Relaxed structures: SrHgPBr

A uniaxial stress strained SrHgPBr along [001]. Positive strain is tensile. Indices refer to the conventional cell of the ordered crystal (Pmm2). The atoms and the rest of the lattice relaxed, so that the only stress is the imposed one.

SrHgPBr (Pmm2), -2% uniaxial strain along [001], relaxed in PBE:
{"group": "Pmm2", "cell": {"a": 4.556, "b": 6.099, "c": 4.514}, "sites": [["Br", "1c", 0.5, 0, 0.8167], ["Hg", "1d", 0.5, 0.5, 0.2161], ["P", "1b", 0, 0.5, 0.4176], ["Sr", "1a", 0, 0, 0.3133]]}

SrHgPBr (Pmm2), -1% uniaxial strain along [001], relaxed in PBE:
{"group": "Pmm2", "cell": {"a": 4.548, "b": 6.101, "c": 4.56}, "sites": [["Br", "1c", 0.5, 0, 0.8189], ["Hg", "1d", 0.5, 0.5, 0.2143], ["P", "1b", 0, 0.5, 0.4143], ["Sr", "1a", 0, 0, 0.3163]]}

SrHgPBr (Pmm2), +1% uniaxial strain along [001], relaxed in PBE:
{"group": "Pmm2", "cell": {"a": 4.534, "b": 6.103, "c": 4.652}, "sites": [["Br", "1c", 0.5, 0, 0.8227], ["Hg", "1d", 0.5, 0.5, 0.2111], ["P", "1b", 0, 0.5, 0.4082], ["Sr", "1a", 0, 0, 0.3219]]}

SrHgPBr (Pmm2), +2% uniaxial strain along [001], relaxed in PBE:
{"group": "Pmm2", "cell": {"a": 4.528, "b": 6.104, "c": 4.698}, "sites": [["Br", "1c", 0.5, 0, 0.8244], ["Hg", "1d", 0.5, 0.5, 0.2096], ["P", "1b", 0, 0.5, 0.4053], ["Sr", "1a", 0, 0, 0.3245]]}

SrHgPBr (Pmm2), +2% uniaxial strain along [001], other dimensions held, relaxed in PBE:
{"group": "Pmm2", "cell": {"a": 4.54, "b": 6.101, "c": 4.698}, "sites": [["Br", "1c", 0.5, 0, 0.8242], ["Hg", "1d", 0.5, 0.5, 0.2104], ["P", "1b", 0, 0.5, 0.4051], ["Sr", "1a", 0, 0, 0.3241]]}
